Relaxed structures: amorphous Si73Sr27 oxide

A learned potential made each cell by melting and quenching, and DFT then relaxed it at 0 K.

A cell of the glass, with its volume free (O64Si27Sr10), relaxed in r2SCAN+rVV10:
101
Lattice="11.3117 0 0 0 11.3117 0 0 0 11.3117" pbc="T T T"
O 1.067 1.931 0.258
O 8.262 3.749 0.295
O 2.988 7.692 0.414
Si 8.452 10.26 0.511
O 6.045 2.423 0.593
Si 6.707 3.928 0.556
Si 6.082 0.817 0.711
O 10.87 4.347 0.659
O 2.18 4.757 0.773
O 10.047 10.505 0.812
O 7.617 0.294 0.905
O 2.765 11.298 0.903
O 8.966 6.488 0.992
O 7.969 8.948 1.321
O 1.224 9.262 1.52
O 3.545 2.403 1.729
O 5.655 6.99 1.789
Si 2.514 8.326 1.834
Si 8.93 7.747 1.928
Si 11.079 9.82 1.942
O 5.194 0.397 2.018
Si 3.591 0.827 2.024
O 6.457 4.423 2.187
O 10.101 2.067 2.337
Sr 1.285 3.152 2.319
O 10.327 8.468 2.38
Sr 9.212 4.47 2.457
O 3.74 9.168 2.497
Si 5.672 5.785 2.761
O 2.142 7.116 2.902
O 11.255 11.009 3.008
O 4.14 5.313 3.243
O 8.475 7.289 3.43
O 3.018 0.688 3.536
Si 10.382 1 3.49
O 6.22 8.798 3.724
Sr 5.079 2.819 3.839
Si 4.617 8.99 3.867
Si 3.181 6.446 3.974
O 6.418 6.118 4.215
O 9.098 0.426 4.268
O 11 4.453 4.287
Si 7.138 7.588 4.297
O 0.051 1.776 4.552
O 4.077 7.63 4.585
O 4.386 10.243 4.818
O 7.093 2.101 4.879
Si 3.541 0.29 5.065
Si 0.16 3.252 5.229
O 2.345 5.734 5.183
Si 8.014 0.897 5.387
O 1.816 3.256 5.445
Sr 11.2 6.821 5.493
O 1.018 8.791 5.574
O 4.344 1.472 5.714
O 7.688 8.093 5.73
O 4.419 4.173 5.839
O 7.24 10.827 5.787
O 2.218 11.21 5.946
Si 2.878 4.389 6.034
Si 7.245 9.43 6.6
Si 1.814 9.714 6.555
O 8.744 1.454 6.749
O 10.802 3.171 6.696
Sr 6.211 2.982 7.103
O 5.787 9.078 7.148
O 3.137 9.029 7.189
O 2.442 4.395 7.617
Sr 1.372 1.581 7.748
Si 9.577 2.529 7.684
O 0.375 6.151 7.727
O 8.398 9.559 7.722
O 0.892 10.342 7.814
Si 4.47 9.327 8.088
O 8.576 3.665 8.208
O 4.435 10.974 8.296
Si 1.498 5.393 8.526
O 10.465 1.759 8.778
O 5.037 2.224 8.991
Si 8.783 8.983 9.178
Si 0.543 9.775 9.293
Si 4.532 0.787 9.422
O 2.635 6.265 9.385
O 4.562 8.525 9.431
O 10.397 9.127 9.363
O 8.218 7.536 9.494
O 0.909 4.39 9.712
O 1.643 8.695 9.682
O 2.936 1.127 9.871
Sr 9.289 5.447 9.987
O 8.177 10.083 10.253
O 0.773 11.018 10.317
Si 2.043 7.363 10.446
O 5.369 0.204 10.71
Sr 3.771 3.649 10.736
Sr 6.036 7.418 10.828
O 5.88 4.879 10.898
Si 1.858 0.674 11.05
O 0.652 6.636 10.992
Sr 9.991 1.965 11.172
Si 0.835 5.008 11.287

A cell of the glass, with its volume free (O64Si27Sr10), relaxed in r2SCAN+rVV10:
101
Lattice="11.3472 0 0 0 11.3472 0 0 0 11.3472" pbc="T T T"
O 5.914 1.792 0.346
O 7.904 0.093 0.399
Si 8.875 10.108 0.409
O 3.321 1.518 0.535
O 4.788 6.326 0.571
Si 4.594 2.524 0.84
O 9.936 2.803 1.021
O 2.356 10.564 1.227
O 0.731 1.258 1.271
O 8.916 7 1.32
O 3.114 7.996 1.393
Si 2.246 0.826 1.542
Si 1.181 4.959 1.524
O 5.407 9.645 1.663
O 2.733 5.352 1.773
O 9.468 9.806 1.824
O 0.313 6.279 1.901
Si 3.828 6.577 1.919
Si 11.083 2.418 1.998
Si 2.55 9.255 2.208
O 4.614 2.8 2.435
O 0.76 3.656 2.402
O 1.068 8.882 2.736
Si 8.915 7.208 2.911
Si 0.467 7.399 3.046
O 2.686 1.134 3.086
Si 5.067 10.092 3.116
O 10.623 1.598 3.344
O 4.484 6.73 3.321
O 5.192 0.374 3.369
Si 4.211 1.669 3.542
O 8.751 5.746 3.546
O 10.323 7.753 3.549
O 7.868 8.273 3.53
O 3.452 9.734 3.483
Sr 9.839 10.213 4.133
O 1.387 6.769 4.213
O 8.274 0.802 4.435
O 8.965 3.388 4.446
Si 9.448 1.864 4.466
O 5.821 9.542 4.471
Si 9.279 4.909 4.824
Si 7.129 8.671 4.929
O 4.202 2.017 5.077
O 10.869 5.072 5.137
Sr 2.119 0.111 5.622
Si 0.838 5.951 5.559
Sr 4.027 7.051 5.637
O 6.602 7.311 5.598
O 10.372 1.565 5.806
Sr 6.28 0.509 5.868
O 8.025 9.554 5.913
O 0.184 9.847 6.041
O 2.149 5.284 6.147
O 8.369 5.359 6.079
O 0.231 7.172 6.448
O 5.618 5.151 6.474
Si 6.946 6.01 6.516
Sr 3.784 3.657 6.817
Si 0.701 8.636 6.941
O 2.341 8.75 7.013
O 4.034 10.791 7.013
Si 9.793 1.599 7.317
O 2.069 1.812 7.283
O 8.284 2.288 7.281
Si 3.678 9.413 7.849
O 5.699 2.23 7.938
O 4.795 8.289 7.867
O 7.301 6.574 8.04
O 9.681 0.222 8.069
O 10.848 2.574 8.155
Sr 8.9 9.413 8.321
Si 7.171 2.603 8.45
Si 1.1 2.27 8.481
O 0.035 8.611 8.486
O 1.776 3.71 8.95
O 7.479 4.109 8.98
Sr 3.852 0.863 9.103
O 0.452 5.994 9.115
Si 6.926 5.589 9.269
O 3.188 9.879 9.341
O 5.329 5.469 9.476
O 1.167 1.209 9.681
O 7.605 1.672 9.736
Si 11.326 7.434 9.72
Si 1.486 5.011 9.869
O 9.707 7.322 10.012
O 5.836 11.055 10.023
O 2.913 5.74 10.1
Sr 1.003 10.209 10.412
Sr 10.027 1.494 10.461
O 7.458 6.259 10.639
O 9.929 10.368 10.56
Si 4.334 5.321 10.726
Si 6.765 0.729 10.806
Sr 5.109 8.85 10.75
O 0.808 7.939 10.935
Si 8.544 7.334 11.15
O 7.895 8.843 11.095
O 4.337 3.791 11.24
O 0.926 4.557 11.318

A cell of the glass, with its volume free (O64Si27Sr10), relaxed in r2SCAN+rVV10:
101
Lattice="11.4355 0 0 0 11.4355 0 0 0 11.4355" pbc="T T T"
O 9.346 3.83 0.199
Sr 9.606 9.738 0.166
O 6.841 2.773 0.34
O 0.203 5.074 0.275
O 9.906 0.663 0.407
O 6.284 7.351 0.383
Si 10.89 3.704 0.549
Si 6.993 5.906 0.698
O 3.074 10.898 0.7
O 2.83 4.836 0.809
O 0.874 9.407 0.874
O 0.927 0.557 1.23
O 5.257 9.668 1.226
Sr 2.995 2.364 1.307
O 10.617 7.555 1.433
Si 0.839 7.812 1.38
O 5.961 4.965 1.528
O 8.36 6.255 1.473
Si 1.746 10.606 1.622
Si 6.121 8.413 1.696
Si 6.283 3.341 1.787
O 7.625 9.085 1.825
O 10.974 3.329 2.133
O 5.095 2.551 2.415
Si 9.552 6.806 2.425
O 1.605 7.327 2.645
O 9.811 10.182 2.592
O 7.67 3.467 2.655
O 5.572 7.704 3.001
Sr 10.594 0.899 3.063
Si 8.601 9.348 3.146
O 10.183 5.596 3.24
O 1.86 10.422 3.162
Sr 3.47 6.067 3.37
O 1.526 1.832 3.518
Si 10.75 4.15 3.537
O 8.984 7.818 3.564
O 7.906 1.275 3.991
Si 8.085 2.885 4.076
O 9.67 3.202 4.311
O 0.681 4.242 4.346
O 7.721 10.071 4.336
O 3.248 3.774 4.388
Si 1.828 3.059 4.495
Si 8.22 0.06 5.075
O 7.163 3.565 5.216
Sr 5.6 8.747 5.2
Sr 1.504 11.213 5.348
O 9.76 0.086 5.368
O 3.746 7.177 5.663
Sr 4.806 2.552 5.848
O 1.599 2.34 5.982
O 3.898 11.127 6.102
O 6.969 0.296 6.159
Si 7.56 3.935 6.803
O 8.387 5.331 6.807
O 6.987 7.685 6.827
O 8.542 2.636 7.113
O 9.787 7.603 7.091
Si 8.292 6.901 7.249
Si 3.394 7.275 7.215
Si 1.851 3.038 7.452
O 0.92 4.383 7.526
Si 4.013 10.45 7.534
O 3.39 3.369 7.571
O 6.193 3.93 7.573
O 3.41 8.944 7.594
Si 6.579 0.153 7.732
O 1.827 6.938 7.68
O 0.809 10.864 7.655
O 5.691 10.199 7.851
O 5.539 1.264 8.331
O 4.367 6.578 8.278
Si 8.825 1.742 8.434
Si 1.082 5.696 8.437
O 7.966 0.325 8.535
O 10.335 1.284 8.532
O 1.348 1.945 8.516
Si 0.397 0.641 8.573
Si 10.066 7.493 8.735
O 3.434 11.331 8.787
O 11.089 6.232 8.953
O 8.454 7.031 8.963
Sr 5.942 8.009 9.214
Sr 4.574 4.356 9.322
Sr 1.607 9.184 9.549
Si 4.469 0.93 9.599
O 8.274 2.723 9.592
O 10.538 8.725 9.606
O 1.996 5.261 9.74
O 0.509 0.084 10.143
O 3.901 2.191 10.345
O 3.979 8.991 10.429
O 7.274 5.073 10.732
O 5.215 11.343 10.653
Si 7.954 3.552 10.9
O 0.262 2.545 11.188
Si 1.732 5.543 11.345
Si 11.39 0.954 11.405
O 1.502 7.171 11.432
Si 4.358 10.166 11.421
